Relaxed point defects in ThNb2O7 (C2/m)

Each is one defect in a periodic cell, named by the atoms that it adds and removes. Nearby atoms may have rearranged, and its site needn't be the most stable one. Unless it was free, the lattice is the bulk crystal's, which may come from another functional.

One O vacancy (Nb24O83Th12), relaxed in r2SCAN:
119
Lattice="0 11.6614 0 -6.8575 -5.8307 -8.2846 -1.8084 11.6614 16.574" pbc="T T T"
O -5.615 5.83 -4.772
O -5.578 -1.95 -4.693
O -5.578 1.949 -4.693
Nb -5.632 -0.001 -4.307
Nb -5.632 3.888 -4.344
Nb -5.632 7.772 -4.344
O -7.254 -0.001 -2.993
O -7.261 3.896 -2.995
O -7.261 7.764 -2.995
O -2.792 -1.922 -2.801
O -2.792 1.921 -2.801
O -4.87 -0.001 -2.59
O -4.893 3.917 -2.591
O -2.62 5.83 -2.625
O -4.893 7.743 -2.591
Th -2.749 -0.001 -1.387
Th -2.846 3.806 -1.414
Th -2.846 7.854 -1.414
Nb -6.544 -0.001 -1.109
Nb -6.565 3.891 -1.137
Nb -6.565 7.769 -1.137
O -0.796 1.93 -0.926
O -6.327 1.952 -0.916
O -6.34 5.83 -0.919
O -6.327 9.708 -0.916
O -0.796 9.73 -0.926
O -2.924 5.83 -0.065
O -4.759 -0.001 -0.03
O -3.068 1.919 -0.008
O -4.734 3.911 -0.029
O -4.734 7.749 -0.029
O -3.068 9.741 -0.008
O -6.983 3.91 0.896
O -1.518 3.884 0.851
O -6.983 7.75 0.896
O -1.518 7.776 0.851
O -6.991 11.661 0.923
O -1.434 11.661 0.9
Nb -1.232 1.951 1.089
Nb -1.232 9.709 1.089
Nb -1.421 5.83 1.206
Th -5.024 1.957 1.351
Th -5.109 5.83 1.375
Th -5.024 9.703 1.351
O -2.916 1.942 2.549
O -2.916 9.718 2.549
O -2.983 5.83 2.608
O -5.014 3.885 2.743
O -5.014 7.775 2.743
O -4.997 11.661 2.751
O -0.527 5.83 2.915
O -0.544 9.685 2.95
O -0.544 13.637 2.95
O -6.485 5.83 3.526
O -6.487 9.718 3.556
O -6.487 13.604 3.556
Nb -6.473 11.661 3.911
Nb -6.497 3.888 3.97
Nb -6.497 7.773 3.97
Nb -2.187 9.715 4.292
Nb -2.187 13.607 4.292
Nb -2.196 5.83 4.352
O -2.197 3.889 4.711
O -2.197 7.772 4.711
O -2.198 11.661 4.709
O -8.138 3.86 5.306
O -8.138 7.801 5.306
O -3.671 5.83 5.536
O -3.663 9.718 5.525
O -8.224 11.661 5.467
O -3.663 13.604 5.525
O -5.687 11.661 5.641
O -5.76 7.744 5.704
O -5.76 15.577 5.704
Th -3.655 7.781 6.918
Th -3.559 11.661 6.902
Th -3.655 15.54 6.918
Nb -7.202 11.661 7.078
Nb -7.452 7.775 7.167
Nb -7.452 15.546 7.167
O -7.13 9.699 7.329
O -7.13 13.623 7.329
O -7.227 5.83 7.389
O -1.679 5.83 7.383
O -1.696 9.727 7.372
O -1.696 13.595 7.372
O -5.615 7.748 8.271
O -3.935 9.716 8.301
O -5.636 11.661 8.28
O -3.935 13.606 8.301
O -5.615 15.574 8.271
O -3.914 17.492 8.314
O -8.431 11.661 8.552
O -7.892 7.831 9.176
O -2.341 7.779 9.21
O -2.35 11.661 9.177
O -7.892 15.491 9.176
O -2.341 15.543 9.21
Nb -2.12 9.719 9.404
Nb -2.12 13.603 9.404
Nb -2.128 17.492 9.401
Th -5.858 9.647 9.661
Th -5.858 13.675 9.661
Th -5.917 17.492 9.65
O -3.804 9.755 10.857
O -6.104 11.661 10.865
O -3.804 13.567 10.857
O -3.812 17.492 10.867
O -5.903 15.56 11.055
O -5.903 19.423 11.055
O -1.429 9.728 11.259
O -1.429 13.594 11.259
O -1.43 17.492 11.311
Nb -3.058 9.722 12.603
Nb -3.058 13.6 12.603
Nb -3.064 17.492 12.589
O -3.066 11.661 13.035
O -3.113 15.538 12.971
O -3.113 19.445 12.971
